Relaxed point defects in In3Ga5O9N2 (P3m1)

Each is one defect in a periodic cell, named by the atoms that it adds and removes. Nearby atoms may have rearranged, and its site needn't be the most stable one. Unless it was free, the lattice is the bulk crystal's, which may come from another functional.

One interstitial Ga atom (Ga36In21N14O63, charge +2, atomic moments summing to 0.8 μB), loosely relaxed in r2SCAN:
134
Lattice="-8.2498 2.8578 0 -6.5999 -5.7157 0 -1.65 -2.8578 23.2065" pbc="T T T"
O -6.6 -3.802 1.106
O -9.915 -3.741 1.097
O -4.89 -0.962 1.097
O -6.642 1.87 1.097
O -11.746 -1.058 1.255
O -8.054 -1.056 1.254
O -1.648 -0.716 1.259
In -9.901 0.009 1.339
Ga -13.197 -3.819 3.048
Ga -9.913 -3.793 3.047
Ga -6.599 -3.801 3.037
Ga -4.934 -0.934 3.048
Ga -11.682 -1.008 3.293
Ga -8.128 -1.024 3.291
Ga -1.638 -0.796 3.295
N -9.901 0.006 3.43
N -6.532 -5.676 3.584
N -11.561 -2.906 3.578
N -8.253 -2.924 3.583
N -5.012 -2.81 3.584
N -6.547 0.022 3.578
N -3.339 0.044 3.578
O -1.644 -0.97 5.489
O -11.529 -0.93 5.49
O -8.272 -0.938 5.486
Ga -6.565 -5.695 5.607
Ga -11.543 -2.877 5.601
Ga -8.256 -2.887 5.605
Ga -4.976 -2.829 5.606
Ga -6.581 0.022 5.602
Ga -3.324 0.012 5.603
O -13.192 -3.805 5.712
O -9.903 -3.812 5.718
O -6.6 -3.803 5.718
O -4.953 -0.94 5.714
Ga -9.899 0.007 5.677
O -6.65 -5.74 7.548
O -4.9 -2.883 7.547
O -11.552 -2.801 7.548
O -8.247 -2.794 7.547
O -6.644 -0.024 7.549
O -3.252 -0.023 7.55
O -9.897 0.004 7.575
In -13.204 -3.806 8.547
In -9.896 -3.802 8.543
In -6.599 -3.806 8.549
In -4.947 -0.953 8.55
In -11.554 -0.951 8.675
In -8.245 -0.952 8.68
In -1.649 -0.944 8.68
O -11.549 -4.757 9.628
O -4.982 -4.78 9.66
O -8.253 -4.719 9.659
O -9.904 -1.925 9.67
O -6.565 -1.92 9.659
O -3.317 -1.891 9.67
O -8.228 0.966 9.672
O -8.25 -6.661 11.595
Ga -11.551 -4.758 11.569
Ga -8.251 -4.751 11.59
Ga -4.958 -4.763 11.591
Ga -9.902 -1.907 11.6
Ga -6.593 -1.905 11.592
Ga -3.306 -1.895 11.601
O -8.248 -0.953 11.594
O -11.555 -0.948 11.603
Ga -8.245 0.958 11.602
O -13.195 -3.808 11.665
O -9.905 -3.811 11.667
O -6.601 -3.806 11.666
O -4.953 -0.941 11.655
O -14.867 -4.768 13.563
O -11.554 -4.761 13.566
O -8.249 -4.773 13.566
O -4.942 -4.749 13.569
O -9.9 -1.884 13.564
O -6.615 -1.892 13.569
O -3.293 -1.904 13.563
In -13.203 -3.807 14.545
In -9.902 -3.808 14.543
In -8.253 -6.664 14.584
In -6.601 -3.805 14.555
In -11.552 -0.942 14.58
In -8.255 -0.948 14.59
In -4.955 -0.943 14.557
O -13.209 -5.706 15.684
O -9.902 -5.71 15.682
O -6.598 -5.712 15.68
O -11.549 -2.853 15.672
O -8.252 -2.863 15.681
O -4.955 -2.84 15.683
O -9.905 0.011 15.699
Ga -13.219 -5.712 17.591
Ga -9.886 -5.711 17.59
Ga -6.609 -5.716 17.589
Ga -8.234 -2.862 17.591
Ga -11.55 -2.85 17.564
Ga -4.951 -2.822 17.593
Ga -9.902 0.028 17.61
N -14.849 -4.753 18.111
N -11.552 -4.759 18.061
N -8.248 -4.76 18.107
N -4.949 -4.75 18.059
N -9.9 -1.902 18.06
N -6.604 -1.896 18.11
N -3.302 -1.895 18.111
Ga -11.553 -4.854 20.001
Ga -5.033 -4.704 20.001
Ga -9.815 -1.854 20.002
Ga -8.258 -4.759 20.125
Ga -14.848 -4.746 20.128
Ga -6.602 -1.898 20.137
Ga -3.296 -1.904 20.129
O -13.21 -5.717 20.235
O -9.899 -5.719 20.234
O -6.609 -5.703 20.233
O -11.551 -2.851 20.203
O -8.24 -2.856 20.232
O -4.955 -2.839 20.232
O -9.892 0.013 20.222
O -9.899 -7.618 22.147
O -14.851 -4.755 22.146
O -8.252 -4.754 22.146
O -4.936 -4.76 22.078
O -11.554 -4.739 22.074
Ga -11.551 -2.849 22.084
O -9.911 -1.906 22.075
O -6.6 -1.898 22.163
In -8.257 -8.558 23.2
In -13.225 -5.706 23.193
In -9.889 -5.704 23.193
In -6.604 -5.719 23.194
In -8.24 -2.872 23.194
In -4.936 -2.829 23.196

One interstitial In atom (Ga35In22N14O63, charge +3), loosely relaxed in r2SCAN:
134
Lattice="-8.2498 2.8578 0 -6.5999 -5.7157 0 -1.65 -2.8578 23.2065" pbc="T T T"
In -8.247 -2.851 0.002
In -9.895 -0.01 0.003
In -6.611 -0.003 0.001
In -3.302 0 0.029
O -9.938 -3.782 1.072
O -6.601 -3.817 1.121
O -11.558 -0.954 1.113
O -8.249 -0.954 1.125
O -4.956 -0.997 1.071
O -1.611 -0.938 1.072
O -6.605 1.908 1.111
In -13.2 -1.908 1.952
Ga -9.975 -3.818 2.998
Ga -8.25 -0.951 3.025
Ga -4.904 -1.009 2.996
Ga -1.624 -0.881 2.997
Ga -6.796 -3.685 3.37
Ga -11.351 -0.841 3.377
Ga -6.61 1.678 3.38
N -6.559 -5.679 3.503
N -4.94 -2.915 3.499
N -11.609 -2.839 3.499
N -3.3 -0.001 3.489
N -8.412 -2.798 3.572
N -6.569 -0.168 3.572
N -9.771 0.109 3.573
O -13.212 -3.868 5.477
O -6.646 -3.768 5.477
O -11.497 -0.931 5.477
Ga -6.598 -5.694 5.633
O -9.966 -3.819 5.583
Ga -11.568 -2.861 5.635
Ga -4.939 -2.867 5.634
Ga -8.354 -2.83 5.637
O -4.91 -1.001 5.588
O -1.629 -0.89 5.593
Ga -6.574 -0.102 5.636
Ga -3.302 0.002 5.56
Ga -9.828 0.076 5.637
O -8.252 -0.952 5.689
O -6.558 -5.693 7.53
O -8.256 -2.891 7.544
O -4.955 -2.904 7.532
O -11.59 -2.83 7.531
O -9.929 0.019 7.543
O -6.574 0.015 7.543
O -3.303 0.003 7.522
In -9.911 -3.818 8.614
In -8.253 -0.952 8.588
In -4.94 -0.954 8.608
In -1.655 -0.938 8.602
In -13.201 -3.81 8.663
In -6.603 -3.81 8.668
In -11.552 -0.95 8.668
O -9.89 -1.911 9.649
O -6.602 -1.889 9.649
O -11.545 -4.761 9.66
O -8.255 -4.775 9.66
O -4.952 -4.763 9.679
O -3.306 -1.893 9.66
O -8.265 0.95 9.651
O -8.253 -6.667 11.641
Ga -11.548 -4.762 11.618
Ga -8.252 -4.761 11.618
Ga -4.95 -4.758 11.631
O -13.202 -3.812 11.616
O -9.9 -3.809 11.618
O -6.604 -3.804 11.603
Ga -9.898 -1.907 11.614
Ga -6.601 -1.899 11.613
Ga -3.303 -1.9 11.616
O -8.252 -0.953 11.637
O -4.953 -0.95 11.626
O -11.545 -0.95 11.603
Ga -8.255 0.953 11.612
O -14.846 -4.759 13.574
O -11.546 -4.76 13.581
O -8.249 -4.75 13.581
O -4.952 -4.754 13.58
O -9.911 -1.907 13.581
O -6.596 -1.909 13.58
O -3.306 -1.911 13.58
In -8.252 -6.664 14.583
In -13.197 -3.807 14.597
In -9.9 -3.807 14.621
In -6.602 -3.804 14.62
In -11.552 -0.951 14.62
In -8.251 -0.954 14.584
In -4.948 -0.951 14.608
O -13.206 -5.709 15.701
O -9.897 -5.717 15.717
O -6.6 -5.722 15.702
O -11.554 -2.854 15.723
O -8.25 -2.851 15.721
O -4.95 -2.855 15.723
O -9.89 0.007 15.701
Ga -13.193 -5.714 17.602
Ga -9.892 -5.721 17.641
Ga -6.6 -5.712 17.604
Ga -11.555 -2.855 17.648
Ga -4.948 -2.856 17.648
Ga -8.246 -2.849 17.644
Ga -9.898 0 17.603
N -14.847 -4.765 18.13
N -11.558 -4.775 18.118
N -8.235 -4.77 18.119
N -4.968 -4.773 18.118
N -9.9 -1.891 18.12
N -6.598 -1.886 18.118
N -3.281 -1.919 18.118
Ga -14.851 -4.766 20.089
Ga -11.538 -4.757 20.103
Ga -8.263 -4.759 20.103
Ga -4.935 -4.758 20.101
Ga -9.9 -1.923 20.103
Ga -6.603 -1.927 20.099
Ga -3.316 -1.896 20.099
O -9.901 -5.717 20.206
O -11.551 -2.86 20.198
O -8.251 -2.862 20.205
O -4.951 -2.859 20.195
O -13.203 -5.721 20.375
O -6.595 -5.72 20.374
O -9.903 0.003 20.376
O -9.985 -7.567 22.138
O -11.484 -4.718 22.135
O -8.322 -4.733 22.136
O -4.858 -4.72 22.136
O -9.896 -1.989 22.133
O -6.608 -2.008 22.136
O -14.852 -4.764 22.218
In -13.117 -5.776 22.889
In -6.59 -5.614 22.892
In -1.745 -2.905 22.89

One interstitial In atom (Ga35In22N14O63, charge +1), loosely relaxed in r2SCAN:
134
Lattice="-8.2498 2.8578 0 -6.5999 -5.7157 0 -1.65 -2.8578 23.2065" pbc="T T T"
In -11.548 -2.86 0
In -8.234 -2.869 0.044
In -4.947 -2.841 0.04
In -6.613 -0.007 0.049
In -6.601 -5.715 0.099
In -9.892 0.002 0.093
In -3.297 -0.006 0.098
O -9.899 -3.8 1.113
O -6.604 -3.805 1.133
O -11.558 -0.957 1.105
O -4.948 -0.964 1.134
O -8.242 -0.949 1.133
O -6.587 1.9 1.115
O -1.648 -0.955 1.15
Ga -11.552 -0.954 3.048
Ga -13.192 -3.809 3.068
Ga -9.899 -3.803 3.065
Ga -6.599 -3.807 3.078
Ga -8.246 -0.952 3.078
Ga -4.949 -0.953 3.079
Ga -1.648 -0.948 3.095
N -6.592 -5.716 3.504
N -11.548 -2.852 3.507
N -8.25 -2.86 3.509
N -4.943 -2.863 3.512
N -9.907 -0.007 3.505
N -6.598 0 3.508
N -3.302 0.005 3.503
Ga -6.595 -5.712 5.53
Ga -11.55 -2.861 5.521
Ga -8.255 -2.857 5.53
Ga -4.954 -2.857 5.524
Ga -9.899 -0.002 5.521
Ga -6.599 0.003 5.527
Ga -3.301 0.002 5.529
O -13.2 -3.808 5.58
O -9.901 -3.812 5.585
O -6.605 -3.808 5.582
O -11.551 -0.954 5.634
O -8.248 -0.952 5.576
O -4.949 -0.951 5.578
O -1.647 -0.949 5.56
O -6.593 -5.706 7.503
O -11.55 -2.879 7.495
O -8.264 -2.852 7.503
O -4.971 -2.845 7.495
O -9.881 0.017 7.491
O -6.6 0.002 7.493
O -3.294 -0.013 7.501
In -11.551 -0.951 8.436
In -13.198 -3.818 8.531
In -9.902 -3.824 8.533
In -6.614 -3.8 8.533
In -8.243 -0.944 8.529
In -4.959 -0.947 8.53
In -1.637 -0.944 8.537
O -11.549 -4.765 9.615
O -8.251 -4.76 9.626
O -4.93 -4.744 9.594
O -9.925 -1.893 9.594
O -6.603 -1.902 9.614
O -3.297 -1.931 9.593
O -8.248 0.955 9.614
Ga -5.032 -4.801 11.476
Ga -9.825 -1.957 11.475
Ga -3.293 -1.815 11.473
O -8.216 -6.656 11.574
Ga -11.557 -4.766 11.564
Ga -8.249 -4.763 11.591
O -13.197 -3.829 11.571
O -9.904 -3.845 11.577
O -6.627 -3.787 11.578
Ga -6.6 -1.895 11.563
O -8.233 -0.94 11.574
O -4.968 -0.942 11.572
Ga -8.24 0.95 11.563
O -11.55 -0.951 11.656
O -5.115 -4.85 13.472
O -9.742 -2.003 13.471
O -3.29 -1.715 13.468
O -14.852 -4.781 13.575
O -11.565 -4.751 13.575
O -8.248 -4.764 13.596
O -6.58 -1.9 13.575
In -11.551 -0.947 13.786
In -8.217 -6.668 14.642
In -13.201 -3.817 14.646
In -9.915 -3.838 14.641
In -6.615 -3.785 14.642
In -8.243 -0.953 14.642
In -4.953 -0.949 14.646
O -9.876 -5.764 15.763
O -13.201 -5.718 15.768
O -6.569 -5.678 15.765
O -8.298 -2.853 15.763
O -11.557 -3.191 15.964
O -5.22 -2.701 15.955
O -9.621 0.15 15.952
In -3.296 -3.826 16.332
Ga -9.856 -5.767 17.684
Ga -13.195 -5.718 17.675
Ga -6.568 -5.661 17.686
Ga -8.308 -2.864 17.683
Ga -5.131 -2.733 17.947
Ga -9.698 0.1 17.946
Ga -11.56 -3.09 17.957
N -8.243 -4.767 18.194
N -4.903 -4.724 18.162
N -3.278 -1.964 18.162
N -9.958 -1.896 18.158
N -11.521 -4.953 18.296
N -14.702 -4.66 18.293
N -6.764 -1.837 18.293
Ga -8.248 -4.765 20.23
Ga -4.941 -4.742 20.248
O -11.562 -2.916 20.164
O -4.989 -2.82 20.165
Ga -9.92 -1.911 20.249
Ga -3.283 -1.924 20.249
O -9.845 0.012 20.164
O -9.851 -5.766 20.327
O -6.578 -5.656 20.32
Ga -11.523 -4.86 20.294
Ga -14.781 -4.701 20.293
O -8.313 -2.874 20.318
Ga -6.69 -1.881 20.293
O -13.198 -5.718 20.472
O -9.902 -7.676 22.196
O -8.247 -4.762 22.217
O -14.892 -4.743 22.226
O -11.507 -4.738 22.226
O -4.9 -4.742 22.194
O -6.596 -1.957 22.228
O -9.938 -1.877 22.194

One interstitial In atom (Ga35In22N14O63, charge +2, atomic moments summing to 0.8 μB), loosely relaxed in r2SCAN:
134
Lattice="-8.2498 2.8578 0 -6.5999 -5.7157 0 -1.65 -2.8578 23.2065" pbc="T T T"
In -11.547 -2.861 0.001
In -4.948 -2.842 0.044
In -6.601 -5.714 0.103
In -8.234 -2.868 0.052
In -9.892 0.002 0.094
In -6.611 -0.007 0.056
In -3.298 -0.005 0.102
O -9.9 -3.799 1.107
O -6.603 -3.803 1.128
O -11.557 -0.959 1.097
O -4.949 -0.965 1.128
O -1.648 -0.955 1.144
O -8.242 -0.95 1.128
O -6.586 1.902 1.109
Ga -11.552 -0.955 3.042
Ga -13.193 -3.809 3.066
Ga -9.9 -3.803 3.063
Ga -6.6 -3.807 3.078
Ga -8.247 -0.953 3.079
Ga -4.949 -0.953 3.079
Ga -1.649 -0.949 3.095
N -6.593 -5.717 3.501
N -11.549 -2.852 3.505
N -8.251 -2.861 3.506
N -4.942 -2.865 3.51
N -9.909 -0.009 3.503
N -6.599 0 3.505
N -3.303 0.005 3.5
Ga -6.597 -5.714 5.527
Ga -11.551 -2.862 5.519
Ga -8.255 -2.858 5.528
Ga -4.955 -2.857 5.521
Ga -9.9 -0.003 5.518
Ga -6.6 0.003 5.524
Ga -3.303 0.003 5.527
O -13.201 -3.809 5.589
O -9.901 -3.811 5.593
O -6.606 -3.81 5.586
O -8.249 -0.953 5.581
O -4.95 -0.951 5.582
O -1.65 -0.95 5.559
O -11.552 -0.954 5.651
O -6.598 -5.709 7.508
O -11.551 -2.884 7.5
O -8.261 -2.852 7.508
O -4.976 -2.843 7.499
O -9.878 0.02 7.496
O -6.6 0.001 7.5
O -3.294 -0.013 7.507
In -11.551 -0.951 8.423
In -13.2 -3.818 8.524
In -9.902 -3.824 8.525
In -6.614 -3.8 8.526
In -8.243 -0.945 8.523
In -4.959 -0.947 8.524
In -1.638 -0.946 8.535
O -11.551 -4.765 9.632
O -8.251 -4.76 9.641
O -4.932 -4.748 9.597
O -9.923 -1.892 9.597
O -6.603 -1.901 9.633
O -3.3 -1.93 9.598
O -8.247 0.953 9.634
Ga -5.025 -4.8 11.468
Ga -9.829 -1.952 11.467
Ga -3.294 -1.822 11.468
O -8.228 -6.661 11.612
Ga -11.556 -4.76 11.566
Ga -8.249 -4.763 11.586
O -13.203 -3.823 11.62
O -9.903 -3.833 11.616
O -6.617 -3.795 11.617
Ga -6.595 -1.899 11.567
O -8.236 -0.95 11.622
O -4.959 -0.942 11.619
Ga -8.246 0.946 11.568
O -11.55 -0.952 11.663
O -5.074 -4.827 13.511
O -9.781 -1.981 13.51
O -3.289 -1.762 13.508
O -14.859 -4.78 13.593
O -8.248 -4.764 13.601
O -11.56 -4.745 13.592
O -6.577 -1.906 13.593
In -11.55 -0.95 13.792
In -8.221 -6.66 14.639
In -13.206 -3.82 14.634
In -9.906 -3.838 14.637
In -6.618 -3.792 14.639
In -8.236 -0.955 14.632
In -4.952 -0.941 14.634
O -9.884 -5.753 15.759
O -13.198 -5.717 15.763
O -6.572 -5.688 15.762
O -8.286 -2.85 15.759
O -11.556 -3.078 15.916
O -5.126 -2.751 15.91
O -9.713 0.098 15.909
In -3.295 -3.818 16.431
Ga -9.851 -5.766 17.684
Ga -13.194 -5.717 17.671
Ga -6.568 -5.655 17.687
Ga -8.312 -2.868 17.685
Ga -11.558 -3.093 17.976
Ga -5.137 -2.729 17.967
Ga -9.691 0.101 17.968
N -4.897 -4.72 18.145
N -3.278 -1.97 18.142
N -9.962 -1.892 18.142
N -8.242 -4.767 18.182
N -11.521 -4.949 18.271
N -14.702 -4.66 18.269
N -6.763 -1.837 18.269
O -11.561 -2.917 20.142
O -4.99 -2.819 20.142
O -9.845 0.014 20.142
Ga -8.248 -4.766 20.227
O -9.852 -5.772 20.282
O -6.574 -5.655 20.279
Ga -11.522 -4.864 20.289
Ga -14.779 -4.698 20.289
Ga -4.939 -4.742 20.254
O -8.316 -2.871 20.275
Ga -9.921 -1.91 20.255
Ga -6.694 -1.881 20.289
Ga -3.283 -1.927 20.256
O -13.198 -5.718 20.436
O -9.901 -7.674 22.187
O -8.248 -4.761 22.199
O -14.89 -4.741 22.213
O -11.504 -4.741 22.212
O -4.902 -4.741 22.184
O -6.599 -1.957 22.214
O -9.936 -1.877 22.185

O in place of one N atom (Ga35In21N13O64, charge +1), loosely relaxed in r2SCAN:
133
Lattice="-8.2498 2.8578 0 -6.5999 -5.7157 0 -1.65 -2.8578 23.2065" pbc="T T T"
O -9.906 -3.808 1.109
O -6.601 -3.821 1.145
O -8.25 -0.955 1.108
O -4.952 -0.951 1.112
O -11.547 -0.949 1.11
O -1.642 -0.945 1.145
O -6.611 1.912 1.143
Ga -9.907 -3.803 3.026
Ga -11.544 -0.951 3.027
Ga -8.254 -0.957 3.026
Ga -4.951 -0.952 3.033
Ga -13.145 -3.844 3.061
Ga -6.6 -3.746 3.064
Ga -1.707 -0.981 3.062
O -6.6 -5.718 3.438
N -8.266 -2.861 3.52
N -4.934 -2.859 3.521
N -11.548 -2.848 3.522
N -9.894 -0.011 3.521
N -6.609 -0.018 3.521
N -3.312 0.013 3.521
O -6.602 -3.868 5.471
O -13.253 -3.784 5.474
Ga -8.26 -2.869 5.543
Ga -4.947 -2.862 5.544
Ga -11.561 -2.847 5.544
O -1.604 -0.924 5.473
Ga -9.89 -0.001 5.543
Ga -6.608 -0.002 5.545
Ga -3.303 0.006 5.544
O -9.916 -3.806 5.635
O -8.248 -0.965 5.632
O -4.954 -0.953 5.618
O -11.543 -0.944 5.632
Ga -6.603 -5.717 5.696
O -11.594 -2.878 7.514
O -8.213 -2.882 7.512
O -4.997 -2.878 7.51
O -9.901 0.046 7.513
O -3.261 -0.027 7.511
O -6.598 0.05 7.511
O -6.603 -5.715 7.596
In -9.901 -3.812 8.538
In -11.555 -0.951 8.539
In -4.952 -0.951 8.541
In -8.252 -0.949 8.538
In -13.193 -3.814 8.67
In -6.602 -3.799 8.667
In -1.661 -0.957 8.667
O -9.903 -1.904 9.629
O -11.519 -4.778 9.653
O -8.273 -4.747 9.672
O -4.929 -4.748 9.672
O -6.604 -1.867 9.653
O -3.333 -1.923 9.654
O -8.254 0.928 9.672
O -8.256 -6.666 11.606
Ga -11.543 -4.763 11.61
Ga -8.255 -4.754 11.623
Ga -4.943 -4.757 11.623
O -13.197 -3.811 11.605
O -6.599 -3.803 11.607
Ga -9.901 -1.903 11.597
Ga -6.601 -1.893 11.609
Ga -3.307 -1.906 11.61
Ga -8.252 0.949 11.623
O -9.903 -3.801 11.655
O -8.256 -0.956 11.657
O -11.542 -0.95 11.657
O -4.951 -0.949 11.656
O -11.559 -4.754 13.593
O -8.243 -4.763 13.592
O -4.959 -4.764 13.592
O -14.849 -4.748 13.592
O -9.9 -1.902 13.597
O -6.599 -1.91 13.592
O -3.293 -1.895 13.593
In -8.25 -6.663 14.648
In -9.901 -3.805 14.63
In -6.6 -3.806 14.649
In -11.548 -0.947 14.626
In -8.25 -0.95 14.625
In -4.95 -0.948 14.628
In -13.2 -3.806 14.651
O -13.203 -5.715 15.74
O -9.903 -5.708 15.74
O -6.6 -5.71 15.75
O -8.252 -2.854 15.741
O -4.945 -2.853 15.739
O -11.55 -2.849 15.742
O -9.897 0.004 15.738
Ga -13.199 -5.711 17.688
Ga -9.901 -5.711 17.688
Ga -6.598 -5.71 17.695
Ga -11.548 -2.851 17.688
Ga -8.249 -2.854 17.686
Ga -4.948 -2.852 17.685
Ga -9.897 0.005 17.681
N -14.85 -4.762 18.159
N -11.55 -4.76 18.157
N -8.251 -4.762 18.159
N -4.949 -4.759 18.16
N -9.898 -1.901 18.158
N -6.6 -1.904 18.157
N -3.298 -1.905 18.157
Ga -14.853 -4.763 20.178
Ga -11.552 -4.761 20.178
Ga -8.251 -4.762 20.179
Ga -4.95 -4.76 20.179
Ga -9.9 -1.902 20.177
Ga -6.601 -1.903 20.178
Ga -3.301 -1.905 20.176
O -13.203 -5.713 20.271
O -9.901 -5.715 20.271
O -6.599 -5.715 20.274
O -11.55 -2.854 20.272
O -8.251 -2.857 20.276
O -4.951 -2.855 20.275
O -9.901 0.002 20.282
O -9.899 -7.621 22.189
O -14.853 -4.762 22.19
O -11.551 -4.761 22.18
O -8.25 -4.769 22.188
O -4.947 -4.758 22.187
O -9.9 -1.901 22.188
O -6.606 -1.901 22.187
In -13.202 -5.713 23.194
In -9.902 -5.717 23.194
In -6.6 -5.715 23.199
In -11.549 -2.855 23.193
In -8.252 -2.857 23.196
In -4.951 -2.856 23.197
In -1.652 -2.857 23.199

O in place of one Ga atom (Ga34In21N14O64, charge +1), loosely relaxed in r2SCAN:
133
Lattice="-8.2498 2.8578 0 -6.5999 -5.7157 0 -1.65 -2.8578 23.2065" pbc="T T T"
In -8.277 -2.874 0.216
In -4.919 -2.874 0.154
In -6.602 0.032 0.211
O -1.642 -0.947 1.045
O -6.591 -3.855 1.146
O -9.961 -3.849 1.108
O -11.493 -0.984 1.095
O -4.904 -0.94 1.145
O -6.602 1.969 1.112
O -8.295 -0.924 1.162
Ga -1.644 -0.953 3.006
Ga -13.196 -3.792 3.07
Ga -9.913 -3.823 3.073
Ga -6.597 -3.827 3.101
Ga -11.529 -0.96 3.051
Ga -4.928 -0.954 3.098
Ga -8.257 -0.942 3.118
N -6.608 -5.737 3.523
N -11.546 -2.857 3.525
N -8.258 -2.867 3.492
N -4.935 -2.875 3.499
N -9.908 0.016 3.522
N -6.587 0.007 3.495
N -3.275 -0.009 3.52
Ga -6.6 -5.728 5.544
Ga -11.545 -2.859 5.549
Ga -8.249 -2.863 5.546
Ga -4.942 -2.866 5.542
O -8.245 -0.954 5.548
Ga -9.905 0.006 5.544
Ga -6.59 0.001 5.544
Ga -3.284 -0.003 5.543
O -13.195 -3.815 5.605
O -9.894 -3.813 5.599
O -6.597 -3.814 5.563
O -11.546 -0.956 5.623
O -4.942 -0.958 5.569
O -1.645 -0.955 5.669
O -6.58 -5.703 7.528
O -11.543 -2.867 7.529
O -8.237 -2.857 7.522
O -4.952 -2.858 7.521
O -9.88 -0.019 7.527
O -6.6 -0.012 7.52
O -3.311 0.002 7.526
In -1.643 -0.954 8.533
In -13.193 -3.816 8.563
In -9.894 -3.814 8.569
In -6.593 -3.812 8.577
In -11.543 -0.954 8.553
In -8.241 -0.96 8.584
In -4.946 -0.957 8.566
O -11.553 -4.774 9.658
O -8.247 -4.77 9.654
O -4.933 -4.762 9.661
O -9.897 -1.911 9.654
O -6.587 -1.912 9.663
O -3.29 -1.903 9.652
O -8.247 0.955 9.655
Ga -11.552 -4.766 11.592
Ga -8.255 -4.762 11.59
Ga -4.931 -4.759 11.59
O -9.909 -3.811 11.644
Ga -9.892 -1.908 11.589
Ga -6.593 -1.918 11.595
Ga -3.285 -1.898 11.587
O -8.24 -0.966 11.64
Ga -8.241 0.946 11.587
O -8.239 -6.666 11.669
O -13.195 -3.81 11.66
O -6.596 -3.822 11.658
O -4.944 -0.96 11.676
O -11.529 -0.94 11.66
O -14.84 -4.806 13.568
O -11.552 -4.764 13.599
O -8.29 -4.738 13.58
O -4.907 -4.746 13.568
O -9.887 -1.91 13.593
O -6.604 -1.924 13.597
O -3.286 -1.89 13.602
In -8.226 -6.666 14.591
In -13.209 -3.803 14.604
In -9.906 -3.806 14.614
In -6.589 -3.832 14.593
In -8.246 -0.957 14.6
In -4.951 -0.956 14.585
In -11.538 -0.948 14.6
O -6.598 -5.717 15.568
O -13.192 -5.726 15.735
O -11.542 -2.859 15.734
O -4.943 -2.846 15.732
O -9.902 -0.011 15.738
O -9.899 -5.708 15.771
O -8.246 -2.857 15.772
Ga -13.218 -5.669 17.643
O -7.098 -5.431 17.629
Ga -11.573 -2.863 17.639
Ga -4.951 -2.881 17.642
Ga -9.925 -0.007 17.647
Ga -10.096 -5.838 17.654
Ga -8.221 -2.622 17.661
N -8.12 -4.837 17.8
N -14.882 -4.957 18.232
N -11.573 -4.752 18.168
N -4.791 -4.669 18.245
N -9.925 -1.923 18.166
N -6.551 -1.874 18.166
N -3.31 -1.932 18.173
O -9.769 -5.644 20.035
O -8.238 -3 20.041
O -6.685 -5.673 20.219
Ga -11.533 -4.757 20.196
Ga -4.988 -4.762 20.18
Ga -14.87 -4.74 20.178
Ga -9.909 -1.936 20.187
Ga -6.596 -1.902 20.194
Ga -3.288 -1.905 20.192
O -13.186 -5.706 20.317
O -11.562 -2.869 20.314
O -4.95 -2.831 20.328
O -9.92 -0.029 20.326
Ga -8.232 -4.771 20.597
O -9.899 -7.523 22.158
O -11.46 -4.815 22.161
O -4.992 -4.791 22.166
O -14.85 -4.706 22.165
O -9.822 -1.959 22.155
O -6.689 -1.952 22.158
O -8.271 -4.75 22.4
In -13.197 -5.721 23.137
In -11.535 -2.864 23.147
In -4.957 -2.858 23.14
In -1.651 -2.853 23.141
